Relaxed surfaces of HfNiMg2 (Cmcm)

Miller indices refer to the conventional cell with roughly a = 3.3 Å, b = 23.8 Å, c = 3.9 Å. A slab's termination, or an adsorbate's site, needn't be the most stable one. Unless it was free, the lattice is the bulk crystal's, which may come from another functional.

A (010) slab (2 Hf, 4 Mg and 2 Ni atoms), relaxed in RPBE:
8
Lattice="3.3339 0 0 0 4.0447 0 0 0 25.1687" pbc="T T F"
Mg 0 3.034 7.501
Mg 1.667 1.011 9.164
Hf 0 3.034 11.229
Ni 1.667 1.011 11.811
Ni 1.667 3.034 13.358
Hf 0 1.011 13.94
Mg 1.667 3.034 16.005
Mg 0 1.011 17.667

A (010) slab with H added as an adsorbate (1 H, 8 Hf, 16 Mg and 8 Ni atoms), relaxed in RPBE with the first 16 atoms held:
33
Lattice="6.6677 4.0447 0 -6.6677 4.0447 0 0 0 25.1687" pbc="T T F"
Mg -3.334 3.034 6.251
Mg 0 3.034 6.251
Mg 3.334 3.034 6.251
Mg 0 7.078 6.251
Mg -1.667 1.011 7.914
Mg 1.667 1.011 7.914
Mg -1.667 5.056 7.914
Mg 1.667 5.056 7.914
Hf -3.334 3.034 9.979
Hf 0 3.034 9.979
Hf 3.334 3.034 9.979
Hf 0 7.078 9.979
Ni -1.667 1.011 10.561
Ni 1.667 1.011 10.561
Ni -1.667 5.056 10.561
Ni 1.667 5.056 10.561
Ni -5.001 3.038 12.075
Ni -1.667 3.034 12.123
Ni 1.667 3.029 12.075
Ni 5.001 3.034 12.123
Hf 0.018 1.011 12.736
Hf -3.352 5.056 12.736
Hf 0 5.056 12.663
Hf 3.334 5.056 12.663
Mg 1.667 3.111 14.693
Mg 1.667 7.001 14.693
Mg -1.667 3.034 14.783
Mg 5.001 3.034 14.783
Mg 0.079 1.011 16.439
Mg -3.413 5.056 16.439
Mg -0.023 5.056 16.408
Mg 3.357 5.056 16.408
H 1.667 1.011 17.502

A (010) slab with H added as an adsorbate (1 H, 8 Hf, 16 Mg and 8 Ni atoms), relaxed in RPBE with the first 16 atoms held:
33
Lattice="6.6677 4.0447 0 -6.6677 4.0447 0 0 0 25.1687" pbc="T T F"
Mg -3.334 3.034 6.251
Mg 0 3.034 6.251
Mg 3.334 3.034 6.251
Mg 0 7.078 6.251
Mg -1.667 1.011 7.914
Mg 1.667 1.011 7.914
Mg -1.667 5.056 7.914
Mg 1.667 5.056 7.914
Hf -3.334 3.034 9.979
Hf 0 3.034 9.979
Hf 3.334 3.034 9.979
Hf 0 7.078 9.979
Ni -1.667 1.011 10.561
Ni 1.667 1.011 10.561
Ni -1.667 5.056 10.561
Ni 1.667 5.056 10.561
Ni -4.972 3.034 12.118
Ni -1.696 3.034 12.118
Ni 1.643 3.034 12.109
Ni -1.643 7.078 12.109
Hf 0 1.011 12.685
Hf 3.334 5.024 12.672
Hf -3.334 5.088 12.672
Hf 0 5.056 12.685
Mg -1.644 3.034 14.752
Mg 1.663 3.034 14.758
Mg -1.663 7.078 14.758
Mg 1.644 7.078 14.752
H -3.334 3.034 15.936
Mg 3.334 5.011 16.425
Mg -3.334 5.101 16.425
Mg 0 1.011 16.456
Mg 0 5.056 16.456

A (010) slab with H added as an adsorbate (1 H, 8 Hf, 16 Mg and 8 Ni atoms), relaxed in RPBE with the first 16 atoms held:
33
Lattice="6.6677 4.0447 0 -6.6677 4.0447 0 0 0 25.1687" pbc="T T F"
Mg -3.334 3.034 6.251
Mg 0 3.034 6.251
Mg 3.334 3.034 6.251
Mg 0 7.078 6.251
Mg -1.667 1.011 7.914
Mg 1.667 1.011 7.914
Mg -1.667 5.056 7.914
Mg 1.667 5.056 7.914
Hf -3.334 3.034 9.979
Hf 0 3.034 9.979
Hf 3.334 3.034 9.979
Hf 0 7.078 9.979
Ni -1.667 1.011 10.561
Ni 1.667 1.011 10.561
Ni -1.667 5.056 10.561
Ni 1.667 5.056 10.561
Ni -5.001 3.034 12.118
Ni -1.671 3.034 12.096
Ni 1.667 3.034 12.076
Ni -1.663 7.078 12.096
Hf 0.003 1.014 12.693
Hf -3.337 5.059 12.693
Hf 0.003 5.053 12.693
Hf 3.331 5.053 12.693
Mg -1.719 3.034 14.725
Mg 1.667 3.034 14.661
Mg -1.615 7.078 14.725
Mg -5.001 3.034 14.794
Mg 0.002 1.124 16.355
Mg 0.002 4.943 16.355
Mg 3.332 4.943 16.355
Mg -3.336 5.168 16.355
H 1.667 3.034 16.664

A (010) slab with CO added as an adsorbate (1 C, 8 Hf, 16 Mg, 8 Ni and 1 O atoms), relaxed in RPBE with the first 16 atoms held:
34
Lattice="6.6677 4.0447 0 -6.6677 4.0447 0 0 0 25.1687" pbc="T T F"
Mg -3.334 3.034 6.251
Mg 0 3.034 6.251
Mg 3.334 3.034 6.251
Mg 0 7.078 6.251
Mg -1.667 1.011 7.914
Mg 1.667 1.011 7.914
Mg -1.667 5.056 7.914
Mg 1.667 5.056 7.914
Hf -3.334 3.034 9.979
Hf 0 3.034 9.979
Hf 3.334 3.034 9.979
Hf 0 7.078 9.979
Ni -1.667 1.011 10.561
Ni 1.667 1.011 10.561
Ni -1.667 5.056 10.561
Ni 1.667 5.056 10.561
Ni -5.006 3.037 12.102
Ni -1.661 3.03 12.102
Ni 1.661 3.03 12.102
Ni 5.006 3.037 12.102
Hf 0 1.011 12.721
Hf -3.332 5.056 12.683
Hf 0 5.056 12.672
Hf 3.332 5.056 12.683
Mg -1.67 3.057 14.743
Mg 1.67 3.057 14.743
Mg -1.671 7.054 14.743
Mg 1.671 7.054 14.743
Mg 0 1.011 16.335
Mg -3.33 5.055 16.387
Mg 0 5.056 16.411
Mg 3.33 5.055 16.387
C 0 1.014 18.547
O 0 1.016 19.701

A (010) slab with CO added as an adsorbate (1 C, 8 Hf, 16 Mg, 8 Ni and 1 O atoms), relaxed in RPBE with the first 16 atoms held:
34
Lattice="6.6677 4.0447 0 -6.6677 4.0447 0 0 0 25.1687" pbc="T T F"
Mg -3.334 3.034 6.251
Mg 0 3.034 6.251
Mg 3.334 3.034 6.251
Mg 0 7.078 6.251
Mg -1.667 1.011 7.914
Mg 1.667 1.011 7.914
Mg -1.667 5.056 7.914
Mg 1.667 5.056 7.914
Hf -3.334 3.034 9.979
Hf 0 3.034 9.979
Hf 3.334 3.034 9.979
Hf 0 7.078 9.979
Ni -1.667 1.011 10.561
Ni 1.667 1.011 10.561
Ni -1.667 5.056 10.561
Ni 1.667 5.056 10.561
Ni -5.001 3.037 12.063
Ni 1.667 3.031 12.099
Ni -1.695 3.032 12.152
Ni -1.638 7.077 12.154
Hf 0.01 1.026 12.69
Hf 0.013 5.044 12.676
Hf 3.32 5.045 12.676
Hf -3.343 5.07 12.691
Mg 1.663 7.037 14.579
Mg -1.508 3.049 14.818
Mg 1.67 3.081 14.789
Mg 4.847 3.052 14.819
Mg 0.031 0.807 16.489
Mg -3.361 4.851 16.482
Mg 0.076 5.316 16.523
Mg 3.257 5.318 16.523
C 1.668 6.985 16.806
O -4.996 4.075 17.561
